Relaxed structures from a DFT study of these cases:
- an O vacancy with added S near the interface of amorphous Al2O3 on amorphous InGaZnO4
- an O vacancy near the interface of amorphous Al2O3 on amorphous InGaZnO4

They can include metastable forms and reference structures, such as a clean host or a free molecule. Learned potentials proposed many of the starting structures, and made any amorphous part.

A periodic cell (Al52Ga20In20O157SZn20, charge +2), relaxed in HSE06:
270
Lattice="11 0 0 0 11 0 0 0 25.6374" pbc="T T T"
O 0.317 9.909 0.218
O 5.653 6.987 0.258
Ga 8.388 3.776 0.359
O 7.573 9.511 0.352
In 2.583 3.907 0.518
Zn 6.966 0.311 0.672
Zn 3.595 0.535 0.675
In 3.588 7.469 1.026
O 9.05 5.336 1.13
O 1.451 7.717 1.09
In 9.464 9.089 1.074
O 5.749 3.152 1.19
Ga 5.653 5.167 1.176
In 0.017 6.14 1.191
O 3.821 5.365 1.323
O 3.395 9.76 1.514
O 3.067 2.178 1.642
O 9.112 2.652 1.617
Zn 0.02 2.866 1.648
O 0.425 0.946 1.732
Zn 1.519 9.655 1.817
O 0.96 4.445 2.186
O 5.787 0.262 2.277
O 9.71 7.541 2.526
O 8.863 10.564 2.501
Ga 5.799 2.062 2.601
O 6.399 5.553 2.864
Zn 8.5 5.818 2.988
O 4.393 7.676 2.985
Ga 10.428 0.275 3.111
Ga 2.864 1.998 3.444
In 4.328 9.857 3.407
Zn 8.87 2.829 3.534
O 0.471 9.708 3.483
O 1.114 6.697 3.649
O 7.198 1.993 3.783
O 4.614 2.641 3.91
Zn 5.032 4.655 4.045
Ga 1.393 4.854 3.969
Ga 10.81 7.967 3.953
O 2.939 0.301 4.064
In 7.436 10.883 4.143
Zn 2.951 7.09 4.185
O 9.339 4.511 4.275
In 6.056 7.322 4.309
O 1.674 2.988 4.377
O 6.074 9.371 4.373
O 10.151 1.444 4.495
O 3.243 5.171 4.57
O 7.944 6.865 4.977
Zn 1.686 10.149 5.03
O 3.041 8.786 5.066
Ga 5.686 2.366 5.542
O 6.209 4.152 5.538
O 8.794 10.052 5.511
Zn 0.131 2.962 5.668
O 10.669 8.094 5.74
O 6.574 0.844 5.924
O 0.876 4.906 5.868
In 8.279 4.975 5.965
O 5.091 6.814 6.115
In 2.787 4.024 6.388
In 9.808 0.529 6.495
O 4.119 2.299 6.599
In 8.694 8.212 6.57
Zn 0.305 6.524 6.723
O 0.868 10.723 6.708
In 3.879 8.27 6.91
O 9.729 2.592 7.029
Zn 2.71 0.927 7.14
O 1.481 2.533 7.193
O 4.145 10.37 7.279
Zn 5.653 5.378 7.389
O 9.416 6.29 7.365
O 1.757 7.686 7.59
In 6.376 10.786 7.65
O 7.44 4.429 7.785
O 7.069 8.786 7.777
Ga 0.835 9.293 7.901
O 4.003 4.485 8.002
O 8.444 0.404 8.132
In 8.081 2.537 8.479
O 6.082 1.869 8.624
Ga 4.413 2.701 8.556
O 10.142 9.04 8.618
In 0.24 3.001 8.822
Zn 8.567 5.496 9.006
O 4.201 8.304 9.01
O 3.336 1.148 9.129
Ga 3.886 10.201 9.166
O 5.923 6.094 9.281
O 1.977 9.751 9.343
O 10.975 1.069 9.548
O 9.42 3.764 9.622
Zn 2.259 7.594 9.56
In 6.296 8.122 9.611
O 5.705 10.354 9.76
O 1.681 3.883 9.995
In 9.367 10.905 9.96
Ga 9.988 7.889 10.117
Zn 1.67 0.48 10.167
O 8.328 7.044 10.207
Ga 4.688 5.281 10.349
O 4.524 3.421 10.365
O 0.492 6.92 10.382
Zn 6.133 1.209 10.514
O 8.079 1.465 10.576
O 3.204 6.416 10.757
Ga 2.873 3 11.166
O 9.737 9.352 11.286
In 1.23 5.33 11.569
O 2.165 1.415 11.737
In 9.146 2.841 11.686
Zn 7.514 6.244 11.921
O 5.871 8.474 11.935
O 3.359 9.363 11.852
O 5.425 5.932 12.017
Ga 4.202 7.515 11.971
O 5.264 1.203 12.204
O 10.899 3.726 12.157
O 8.128 4.523 12.425
Zn 4.983 10.323 12.379
O 2.834 4.238 12.493
O 10.12 1.136 12.802
Ga 0.941 1.304 13.087
Ga 9.768 8.884 13.068
O 8.28 7.7 13.201
Ga 2.251 9.122 13.323
Zn 4.339 4.891 13.407
O 0.521 8.25 13.425
O 3.239 7.362 13.51
Ga 5.943 2.047 13.64
O 0.652 5.561 13.672
Ga 6.675 8.412 13.713
O 7.793 2.205 13.823
Al 10.954 3.997 13.894
O 1.464 10.749 13.923
O 5.863 3.841 13.974
O 6.242 10.156 14.034
Al 7.737 4.061 14.076
O 0.943 2.623 14.348
Al 0.651 6.952 14.642
O 9.446 9.88 14.56
In 9.289 1.012 14.763
O 9.458 3.94 14.883
O 7.437 5.526 15.141
O 3.048 9.226 15.114
O 5.759 7.577 15.224
O 5.29 1.441 15.306
O 4.092 5.709 15.33
Al 3.594 7.509 15.312
O 10.199 7.174 15.601
Al 6.163 10.933 15.609
Al 1.876 10.425 15.656
O 3.017 3.401 15.821
Al 5.775 5.709 15.832
O 1.949 6.77 15.778
Al 9.802 8.915 16
Al 1.345 2.532 16.096
Al 2.464 5.056 16.107
Al 8.667 6.417 16.076
O 7.805 0.278 16.18
O 2.178 0.998 16.284
Al 4.55 2.739 16.33
O 10.476 1.869 16.413
O 0.676 4.261 16.444
O 8.192 8.16 16.397
O 0.4 9.637 16.398
Al 9.8 3.549 16.688
O 5.675 4.087 16.688
O 5.487 9.754 16.712
Al 6.481 8.238 16.86
O 8.018 2.781 17.222
O 8.851 5.099 17.315
O 3.97 7.689 17.274
Al 7.185 4.289 17.532
O 6.59 6.351 17.486
Al 7.892 1.109 17.729
O 2.671 10.167 17.676
O 4.278 1.893 17.842
Al 4.159 9.351 17.779
O 2.608 5.224 17.876
Al 2.6 1.041 18.104
O 1.506 2.512 18.1
Al 0.942 9.554 18.101
Al 2.766 6.891 18.323
Al 1.143 4.304 18.445
O 10.268 3.459 18.541
O 6.458 0.456 18.557
O 1.392 7.939 18.602
O 6.758 8.641 18.631
O 10.159 9.022 18.631
O 9.301 0.791 18.738
Al 10.873 1.768 18.713
O 0.119 5.751 18.848
O 0.801 0.157 18.876
Al 7.188 7.034 19.111
Al 9.567 4.992 19.234
Al 5.099 1.405 19.33
Al 10.709 7.414 19.298
O 8.844 6.676 19.389
O 4.529 9.408 19.577
Al 9.492 10.299 19.664
O 3.344 0.895 19.821
S 6.802 4.09 19.841
Al 6.378 10.034 19.78
O 3.524 6.751 19.933
O 6.327 2.554 20.186
O 1.831 4.249 20.273
O 6.052 6.658 20.405
O 0.42 1.893 20.492
O 7.99 10.204 20.502
Al 4.781 7.927 20.686
Al 0.933 0.182 20.754
O 5.55 0.428 20.84
O 2.062 9.777 20.856
Al 3.735 10.527 20.927
O 9.76 4.717 20.984
Al 2.879 5.479 20.97
O 0.073 7.468 21.017
O 10.412 10.362 21.122
Al 1.285 3.03 21.441
O 6.133 8.94 21.439
Al 5.858 5.446 21.65
O 4.272 4.59 21.692
Al 6.672 1.617 21.84
Al 0.069 5.785 21.842
Al 1.646 8.19 21.777
O 3.599 8.278 21.995
O 1.835 6.311 22.108
Al 7.595 9.648 22.125
O 8.268 2.409 22.3
O 2.666 2.431 22.471
Al 8.859 4.278 22.465
O 0.986 0.437 22.563
O 0.49 4.02 22.641
O 7.245 5.027 22.66
O 3.867 10.95 22.728
Al 4.099 3.322 22.925
Al 10.595 10.249 22.909
O 6.98 0.123 22.979
O 5.62 2.447 23.031
O 9.045 9.101 23.003
O 9.822 5.968 23.121
O 5.267 6.473 23.161
Al 2.457 0.839 23.305
O 0.754 8.838 23.278
Al 4.225 7.885 23.569
Al 5.345 10.826 23.7
Al 9.354 7.505 23.785
Al 8.759 1.791 23.907
Al 6.648 5.899 24.117
O 10 0.55 24.208
O 9.364 3.574 24.242
O 5.404 9.116 24.216
Al 0.157 3.945 24.339
O 7.69 7.278 24.341
O 4.095 3.502 24.67
O 2.893 7.931 24.689
O 2.18 0.534 24.966
Al 5.73 2.636 25.018
Al 1.091 8.375 25.003
O 5.207 0.823 25.159
O 7.513 1.975 25.175
O 1.05 5.141 25.234
O 0.622 2.573 25.337
O 6.74 4.58 25.269
O 10.322 7.676 25.251
Al 6.597 8.318 25.254
Al 0.475 0.741 25.511

A periodic cell (Al52Ga20In20O157SZn20, charge +2), relaxed in HSE06:
270
Lattice="11 0 0 0 11 0 0 0 25.6374" pbc="T T T"
O 0.346 9.963 0.221
O 5.666 7.097 0.267
Ga 8.404 3.875 0.418
O 7.585 9.606 0.364
In 2.592 3.977 0.594
Zn 6.957 0.393 0.658
Zn 3.631 0.593 0.657
In 3.614 7.553 0.996
O 1.481 7.769 1.083
In 9.468 9.15 1.08
O 5.767 3.226 1.237
Ga 5.667 5.259 1.215
O 9.064 5.419 1.207
In 0.03 6.206 1.214
O 3.839 5.455 1.363
O 3.411 9.822 1.512
O 0.462 0.99 1.743
O 3.097 2.209 1.668
O 9.14 2.722 1.651
Zn 0.042 2.91 1.663
Zn 1.536 9.701 1.82
O 0.981 4.495 2.204
O 5.79 0.32 2.274
O 8.888 10.617 2.522
Ga 5.802 2.111 2.624
O 9.732 7.623 2.552
O 6.404 5.621 2.905
Zn 8.528 5.899 3.049
O 4.401 7.742 2.982
Ga 10.456 0.323 3.117
In 4.346 9.907 3.404
Ga 2.88 2.03 3.462
O 0.504 9.761 3.499
Zn 8.876 2.874 3.553
O 1.113 6.74 3.666
O 7.201 2.039 3.811
O 4.623 2.691 3.938
Ga 1.403 4.897 3.991
Ga 10.829 8.031 3.979
O 2.977 0.345 4.108
Zn 5.029 4.707 4.062
Zn 2.961 7.135 4.163
In 7.456 10.928 4.152
O 9.365 4.544 4.309
In 6.066 7.376 4.307
O 1.683 3.027 4.376
O 6.09 9.423 4.379
O 10.16 1.478 4.508
O 3.244 5.218 4.603
O 7.959 6.902 4.98
Zn 1.714 10.189 5.043
O 3.052 8.816 5.079
O 8.804 10.073 5.513
Ga 5.705 2.405 5.551
O 6.208 4.2 5.555
Zn 0.136 2.98 5.652
O 10.681 8.134 5.771
O 6.587 0.883 5.947
O 0.879 4.924 5.889
In 8.285 5.007 5.977
O 5.111 6.853 6.111
In 2.789 4.055 6.415
In 9.818 0.545 6.498
O 4.138 2.342 6.622
In 8.694 8.244 6.586
Zn 0.297 6.538 6.728
O 0.867 10.739 6.714
In 3.885 8.289 6.915
O 9.746 2.604 7.041
Zn 2.728 0.942 7.133
O 1.494 2.531 7.166
O 4.148 10.393 7.294
Zn 5.665 5.393 7.354
O 9.409 6.315 7.375
O 1.762 7.687 7.58
In 6.362 10.813 7.667
O 7.447 4.422 7.784
O 7.072 8.82 7.798
Ga 0.821 9.285 7.871
O 4.015 4.519 8.044
O 8.439 0.415 8.125
In 8.074 2.535 8.48
Ga 4.414 2.702 8.564
O 10.13 9.044 8.612
O 6.078 1.876 8.656
In 0.22 2.989 8.777
Zn 8.559 5.494 9.004
O 4.201 8.32 9.019
O 3.313 1.159 9.134
O 5.928 6.114 9.235
Ga 3.877 10.215 9.184
O 1.963 9.74 9.326
Zn 2.239 7.606 9.543
O 10.934 1.078 9.556
O 9.414 3.762 9.618
In 6.297 8.135 9.621
O 5.686 10.383 9.79
O 1.665 3.878 9.928
In 9.339 10.884 9.95
Zn 1.624 0.454 10.139
Ga 9.97 7.888 10.109
Ga 4.642 5.277 10.222
O 8.318 7.034 10.203
O 4.493 3.412 10.368
O 0.472 6.917 10.35
Zn 6.115 1.233 10.564
O 8.067 1.448 10.586
O 3.179 6.4 10.712
Ga 2.815 2.955 11.106
O 9.72 9.341 11.287
In 1.19 5.32 11.514
In 9.189 2.813 11.641
O 2.134 1.368 11.71
O 3.369 9.352 11.847
O 5.4 5.907 11.931
Zn 7.489 6.197 11.887
Ga 4.202 7.518 11.904
O 5.876 8.455 11.901
O 10.941 3.675 12.118
O 5.252 1.234 12.268
O 2.726 4.17 12.448
O 8.134 4.476 12.391
Zn 4.987 10.329 12.406
O 10.096 1.138 12.842
Ga 0.935 1.234 13.084
Ga 9.746 8.846 13.069
Zn 4.2 4.944 13.228
O 8.267 7.642 13.183
Ga 2.244 9.057 13.301
O 3.239 7.293 13.443
O 0.503 8.207 13.41
O 0.639 5.538 13.637
Ga 5.886 2.097 13.72
Ga 6.655 8.342 13.702
O 7.723 2.199 13.877
Al 0.053 3.929 13.856
O 1.462 10.681 13.911
O 5.818 3.964 13.984
O 6.231 10.087 14.036
Al 7.884 4.001 14.052
O 1.023 2.556 14.329
O 9.411 9.862 14.549
Al 0.63 6.911 14.639
In 9.263 1.005 14.803
O 9.55 3.826 14.806
O 5.729 7.372 15.112
O 3.036 9.128 15.09
O 7.503 5.367 15.185
O 3.996 5.582 15.215
O 5.276 1.378 15.347
Al 3.601 7.399 15.262
Al 5.708 5.264 15.359
O 10.172 7.16 15.581
Al 1.86 10.329 15.643
Al 6.175 10.844 15.625
O 1.94 6.71 15.763
O 3.015 3.306 15.854
Al 9.749 8.885 15.984
Al 1.369 2.444 16.094
Al 2.434 4.973 16.095
Al 8.659 6.396 16.107
O 7.783 0.273 16.223
O 2.178 0.89 16.295
O 8.119 8.114 16.345
O 10.529 1.819 16.408
Al 4.505 2.628 16.409
O 0.701 4.197 16.399
O 0.373 9.571 16.388
O 5.649 3.974 16.629
Al 9.867 3.53 16.651
O 5.503 9.603 16.668
Al 6.383 7.972 16.817
O 8.085 2.799 17.078
O 4.02 7.582 17.246
O 8.986 5.073 17.25
Al 7.213 4.367 17.35
O 6.712 6.193 17.505
Al 4.174 9.256 17.748
O 2.662 10.037 17.667
Al 7.84 1.162 17.764
O 4.201 1.791 17.909
O 2.611 5.153 17.866
Al 2.542 0.899 18.126
O 1.536 2.437 18.099
Al 0.93 9.452 18.092
Al 2.791 6.815 18.31
O 10.332 3.409 18.515
Al 1.167 4.231 18.489
O 6.388 0.348 18.562
O 1.383 7.829 18.578
O 6.693 8.426 18.601
O 10.175 8.973 18.634
O 9.298 0.772 18.694
Al 10.88 1.724 18.667
O 0.8 0.098 18.848
O 0.145 5.652 18.944
Al 7.222 6.846 19.113
Al 9.543 4.881 19.252
Al 10.671 7.324 19.281
Al 4.984 1.233 19.354
S 7.405 3.447 19.444
O 8.897 6.617 19.353
O 4.559 9.345 19.557
Al 6.447 9.85 19.639
Al 9.522 10.287 19.622
O 3.327 0.607 19.873
O 3.585 6.707 19.919
O 1.894 4.203 20.295
O 6.119 6.491 20.446
O 8.004 10.111 20.388
O 0.473 1.881 20.47
Al 0.926 0.169 20.731
Al 4.889 7.817 20.675
O 6.558 3.719 20.836
O 1.871 9.615 20.791
O 5.753 1.18 20.858
O 9.737 4.721 21.037
Al 2.898 5.475 20.98
O 10.955 7.449 21.018
Al 3.553 10.151 20.979
O 10.358 10.457 21.128
O 6.141 9.018 21.363
Al 1.306 3.014 21.466
Al 5.945 5.248 21.674
O 4.237 4.649 21.802
Al 0.04 5.776 21.821
Al 1.465 8.144 21.762
Al 6.747 2.053 21.943
O 3.664 8.403 21.906
O 1.813 6.354 22.053
Al 7.607 9.781 22.072
O 8.395 2.542 22.427
O 1.065 0.385 22.526
O 2.692 2.449 22.514
Al 8.905 4.381 22.584
O 3.923 10.949 22.627
O 0.514 4.034 22.662
O 7.317 5.149 22.785
O 7.01 0.246 22.935
Al 10.582 10.307 22.907
Al 4.068 3.399 23.03
O 9.025 9.186 23
O 5.684 2.706 23.203
O 9.87 6.019 23.163
O 5.261 6.562 23.173
Al 2.524 0.835 23.269
O 0.681 8.834 23.276
Al 4.244 7.986 23.526
Al 5.399 10.921 23.633
Al 9.368 7.58 23.783
Al 8.829 1.879 24.008
O 10.073 0.626 24.22
Al 6.626 6.019 24.166
O 5.435 9.211 24.174
O 9.425 3.664 24.369
Al 0.218 4.001 24.376
O 7.716 7.368 24.379
O 2.899 8.034 24.642
O 4.051 3.563 24.768
O 2.226 0.553 24.933
Al 1.092 8.427 25.006
O 5.219 0.9 25.117
Al 5.741 2.741 25.077
O 7.542 2.052 25.233
Al 6.611 8.427 25.242
O 6.745 4.693 25.338
O 1.079 5.216 25.265
O 10.32 7.74 25.275
O 0.694 2.625 25.369
Al 0.539 0.79 25.516

A periodic cell (Al52Ga20In20O157SZn20, charge +1, net moment 1 μB), relaxed in HSE06:
270
Lattice="11 0 0 0 11 0 0 0 25.6374" pbc="T T T"
O 7.569 9.503 0.237
O 0.251 9.92 0.218
Ga 8.296 3.778 0.335
In 2.556 3.97 0.542
O 5.674 7.201 0.639
Zn 6.939 0.27 0.693
Zn 3.528 0.567 0.693
Ga 5.662 5.32 1.117
O 8.982 5.34 1.106
In 3.558 7.538 1.07
O 1.378 7.729 1.119
In 9.4 9.087 1.056
O 5.809 3.225 1.196
In 10.95 6.147 1.179
O 3.814 5.419 1.31
O 9.07 2.685 1.617
Zn 10.979 2.886 1.632
O 3.33 9.821 1.587
O 0.381 0.957 1.725
O 3.04 2.218 1.66
Zn 1.449 9.667 1.82
O 0.918 4.471 2.192
O 5.806 0.295 2.34
O 9.649 7.552 2.525
O 8.788 10.587 2.469
Ga 5.793 2.114 2.591
O 6.367 5.576 2.879
Zn 8.437 5.824 2.961
Ga 10.357 0.295 3.084
O 4.285 7.711 3.072
Ga 2.838 2.026 3.459
Zn 8.846 2.866 3.529
O 0.399 9.731 3.487
In 4.259 9.881 3.473
O 1.051 6.711 3.697
O 7.156 2.066 3.826
O 4.59 2.674 3.901
Zn 4.983 4.685 4.008
Ga 1.342 4.872 3.983
Ga 10.745 7.984 3.954
O 2.901 0.352 4.142
In 7.366 10.915 4.127
O 9.311 4.554 4.267
Zn 2.872 7.116 4.258
In 6.006 7.34 4.289
O 1.627 3.01 4.373
O 6.014 9.393 4.419
O 10.107 1.46 4.478
O 3.199 5.186 4.584
O 7.895 6.904 4.986
Zn 1.6 10.182 5.032
O 2.957 8.829 5.121
Ga 5.702 2.411 5.515
O 6.167 4.215 5.537
O 8.745 10.068 5.476
Zn 0.127 2.959 5.681
O 10.627 8.124 5.747
O 6.566 0.878 5.936
O 0.851 4.916 5.902
In 8.244 5.012 5.951
O 5.054 6.845 6.12
In 2.78 4.053 6.402
In 9.765 0.534 6.465
O 4.136 2.338 6.596
In 8.646 8.234 6.551
Zn 0.273 6.55 6.724
O 0.813 10.745 6.723
In 3.862 8.302 6.922
O 9.737 2.588 7.033
Zn 2.743 0.946 7.112
O 1.496 2.533 7.189
O 4.147 10.399 7.291
Zn 5.636 5.398 7.369
O 9.381 6.319 7.361
O 1.731 7.704 7.602
In 6.365 10.815 7.657
O 7.433 4.426 7.776
O 7.057 8.816 7.792
Ga 0.818 9.314 7.907
O 3.998 4.508 8.022
O 8.439 0.412 8.127
In 8.091 2.546 8.481
O 6.09 1.877 8.639
Ga 4.425 2.717 8.551
O 10.134 9.066 8.648
In 0.251 3.011 8.815
Zn 8.554 5.505 8.996
O 4.196 8.33 9.018
O 3.341 1.17 9.125
Ga 3.886 10.228 9.183
O 5.926 6.114 9.264
O 1.974 9.775 9.342
O 10.963 1.105 9.593
O 9.432 3.78 9.611
Zn 2.263 7.623 9.565
In 6.295 8.139 9.62
O 5.702 10.372 9.781
In 9.372 10.897 9.948
O 1.719 3.883 9.969
Ga 9.988 7.894 10.128
Zn 1.669 0.507 10.154
O 8.331 7.046 10.212
Ga 4.697 5.285 10.332
O 4.552 3.423 10.364
O 0.499 6.932 10.369
Zn 6.146 1.233 10.534
O 8.098 1.468 10.579
O 3.219 6.428 10.749
Ga 2.896 2.997 11.16
O 9.733 9.354 11.299
In 1.269 5.341 11.534
O 2.206 1.405 11.73
In 9.2 2.827 11.679
O 3.392 9.358 11.849
Zn 7.534 6.234 11.923
O 5.902 8.472 11.947
O 5.447 5.929 12.002
Ga 4.23 7.509 11.975
O 10.966 3.709 12.11
O 5.29 1.195 12.232
O 8.163 4.51 12.402
Zn 5.018 10.316 12.382
O 2.874 4.25 12.473
O 10.168 1.148 12.824
Ga 0.991 1.288 13.091
Ga 9.799 8.882 13.077
O 8.308 7.688 13.22
Ga 2.296 9.124 13.33
Zn 4.384 4.864 13.406
O 0.564 8.261 13.404
O 3.273 7.362 13.514
O 0.678 5.578 13.616
Ga 5.975 2.023 13.678
Ga 6.705 8.409 13.733
O 7.827 2.176 13.814
Al 0.048 3.984 13.845
O 1.525 10.748 13.941
O 5.913 3.825 13.954
Al 7.794 4.03 14.054
O 6.261 10.147 14.065
O 1.067 2.637 14.312
Al 0.697 6.952 14.61
O 9.488 9.894 14.557
In 9.321 1.024 14.79
O 9.545 3.912 14.797
O 3.1 9.216 15.123
O 7.483 5.471 15.157
O 5.801 7.572 15.234
O 4.135 5.701 15.325
Al 3.628 7.497 15.324
O 5.348 1.427 15.358
O 10.244 7.205 15.556
Al 1.938 10.419 15.678
Al 6.204 10.904 15.653
O 3.094 3.393 15.831
Al 5.809 5.706 15.846
O 1.982 6.75 15.756
Al 8.72 6.441 16.035
Al 9.846 8.937 16.001
Al 1.435 2.516 16.074
Al 2.509 5.043 16.107
O 7.849 0.225 16.221
O 2.274 0.988 16.295
O 10.6 1.855 16.364
Al 4.599 2.717 16.392
O 0.751 4.252 16.383
O 8.24 8.172 16.382
O 0.445 9.65 16.401
Al 9.926 3.553 16.604
O 5.733 4.069 16.693
O 5.543 9.737 16.786
O 8.167 2.752 16.94
Al 6.545 8.211 16.9
O 8.987 5.111 17.212
Al 7.346 4.255 17.334
O 3.981 7.66 17.287
O 6.65 6.351 17.433
Al 7.936 1.167 17.715
O 2.714 10.145 17.691
Al 4.192 9.31 17.825
O 4.3 1.898 17.91
O 2.651 5.213 17.874
Al 2.645 1.021 18.137
O 1.573 2.512 18.1
Al 0.969 9.558 18.111
Al 2.771 6.878 18.348
O 10.354 3.463 18.479
Al 1.202 4.293 18.471
O 6.518 0.596 18.642
O 1.4 7.936 18.589
O 10.183 9.046 18.629
O 9.346 0.817 18.718
Al 10.93 1.774 18.698
O 6.792 8.558 18.681
O 0.181 5.75 18.843
O 0.853 0.17 18.869
Al 7.196 6.899 19.129
Al 9.626 4.981 19.197
O 8.9 6.673 19.344
Al 10.713 7.412 19.287
Al 5.083 1.467 19.451
S 7.461 3.878 19.535
O 4.57 9.344 19.611
Al 9.488 10.318 19.659
Al 6.394 10.004 19.779
O 3.349 0.839 19.874
O 3.495 6.746 19.968
O 1.863 4.263 20.301
O 5.991 6.39 20.333
O 0.45 1.906 20.485
O 7.994 10.209 20.512
O 5.8 2.81 20.554
Al 4.852 7.783 20.747
Al 0.959 0.189 20.753
O 5.575 0.354 20.869
O 2.045 9.748 20.857
Al 5.962 4.736 21.043
O 9.824 4.699 20.966
Al 2.885 5.499 21.045
O 0.077 7.461 21.009
Al 3.743 10.43 20.961
O 10.42 10.383 21.108
O 6.225 8.775 21.423
Al 1.294 3.044 21.456
O 4.283 4.619 21.733
Al 1.628 8.191 21.784
Al 6.565 1.62 21.893
Al 0.057 5.794 21.857
O 3.634 8.305 21.999
Al 7.58 9.636 22.133
O 1.821 6.333 22.162
O 8.205 2.367 22.274
Al 8.832 4.248 22.397
O 7.137 4.9 22.413
O 2.663 2.451 22.496
O 0.988 0.44 22.559
O 0.503 4.037 22.659
O 3.86 10.952 22.758
Al 10.579 10.252 22.893
O 6.936 0.1 23.011
Al 4.076 3.364 22.983
O 9.033 9.094 23
O 9.74 5.961 23.081
O 5.566 2.422 23.15
Al 2.45 0.854 23.313
O 0.728 8.849 23.276
O 5.029 6.475 23.574
Al 4.134 7.932 23.634
Al 6.568 5.809 23.825
Al 9.265 7.486 23.778
Al 5.316 10.836 23.771
Al 8.71 1.783 23.89
O 9.971 0.557 24.181
O 9.314 3.574 24.188
O 7.577 7.204 24.245
Al 0.106 3.942 24.338
O 5.345 9.138 24.261
O 4.029 3.482 24.73
O 2.812 8.059 24.754
O 2.135 0.548 24.973
Al 1.025 8.399 25.014
Al 5.69 2.652 25.058
O 5.183 0.826 25.242
O 7.49 1.992 25.181
O 6.682 4.643 25.172
O 0.986 5.145 25.24
O 10.257 7.669 25.234
Al 6.543 8.261 25.23
O 0.553 2.574 25.338
Al 0.424 0.751 25.497
